Relaxed crystal structures

Cu2MgSiTeSe3 (Cm), relaxed in r2SCAN+rVV10:
{"group": "Cm", "cell": {"a": 8.189, "b": 8.152, "c": 6.808, "beta": 125.94}, "sites": [["Cu", "4b", 0, 0.2377, 0], ["Mg", "2a", 0.4973, 0, 0.4659], ["Si", "2a", 0.9799, 0, 0.4823], ["Te", "2a", 0.3581, 0, 0.7525], ["Se", "2a", 0.8856, 0, 0.7408], ["Se", "4b", 0.3607, 0.2741, 0.2285]]}

MgAl2TeSe3 (Cm), relaxed in r2SCAN+rVV10:
{"group": "Cm", "cell": {"a": 7.801, "b": 7.954, "c": 7.236, "beta": 123.82}, "sites": [["Al", "4b", 0, 0.243, 0], ["Mg", "2a", 0.5067, 0, 0.4798], ["Te", "2a", 0.3392, 0, 0.7295], ["Se", "2a", 0.8968, 0, 0.7648], ["Se", "4b", 0.3723, 0.2659, 0.238]]}

LiMg2AlTe4 (I-42m), relaxed in r2SCAN+rVV10:
{"group": "I-42m", "cell": {"a": 6.422, "c": 12.34}, "sites": [["Al", "2a", 0, 0, 0], ["Li", "2b", 0, 0, 0.5], ["Mg", "4d", 0, 0.5, 0.25], ["Te", "8i", 0.2392, 0.2392, 0.1192]]}

NaMg2AlTe4 (P-42m), relaxed in r2SCAN+rVV10:
{"group": "P-42m", "cell": {"a": 6.633, "c": 6.071}, "sites": [["Al", "1a", 0, 0, 0], ["Na", "1d", 0.5, 0.5, 0], ["Mg", "2f", 0.5, 0, 0.5], ["Te", "4n", 0.2316, 0.2316, 0.246]]}

LiMgBeAlTe4 (I-4), relaxed in r2SCAN+rVV10:
{"group": "I-4", "cell": {"a": 6.213, "c": 11.8}, "sites": [["Al", "2a", 0, 0, 0], ["Li", "2b", 0, 0, 0.5], ["Mg", "2c", 0, 0.5, 0.25], ["Be", "2d", 0, 0.5, 0.75], ["Te", "8g", 0.2658, 0.2213, 0.1277]]}

Mg3ZnTe4 (Pmn21), relaxed in r2SCAN+rVV10:
{"group": "Pmn2_1", "cell": {"a": 8.979, "b": 7.778, "c": 7.35}, "sites": [["Zn", "2a", 0, 0.8317, 0], ["Mg", "2a", 0, 0.1621, 0.4978], ["Mg", "4b", 0.2486, 0.3316, 0.9993], ["Te", "2a", 0, 0.8291, 0.3605], ["Te", "2a", 0, 0.1522, 0.8777], ["Te", "4b", 0.2583, 0.3286, 0.3788]]}

Mg3ZnTe4 (P3m1), relaxed in r2SCAN+rVV10:
{"group": "P3m1", "cell": {"a": 4.242, "c": 13.901}, "sites": [["Mg", "1a", 0, 0, 0.1216], ["Mg", "1a", 0, 0, 0.3698], ["Mg", "1a", 0, 0, 0.6157], ["Zn", "1b", "1/3", "2/3", 0.844], ["Te", "1b", "1/3", "2/3", 0.0248], ["Te", "1b", "1/3", "2/3", 0.5068], ["Te", "1c", "2/3", "1/3", 0.2609], ["Te", "1c", "2/3", "1/3", 0.7571]]}
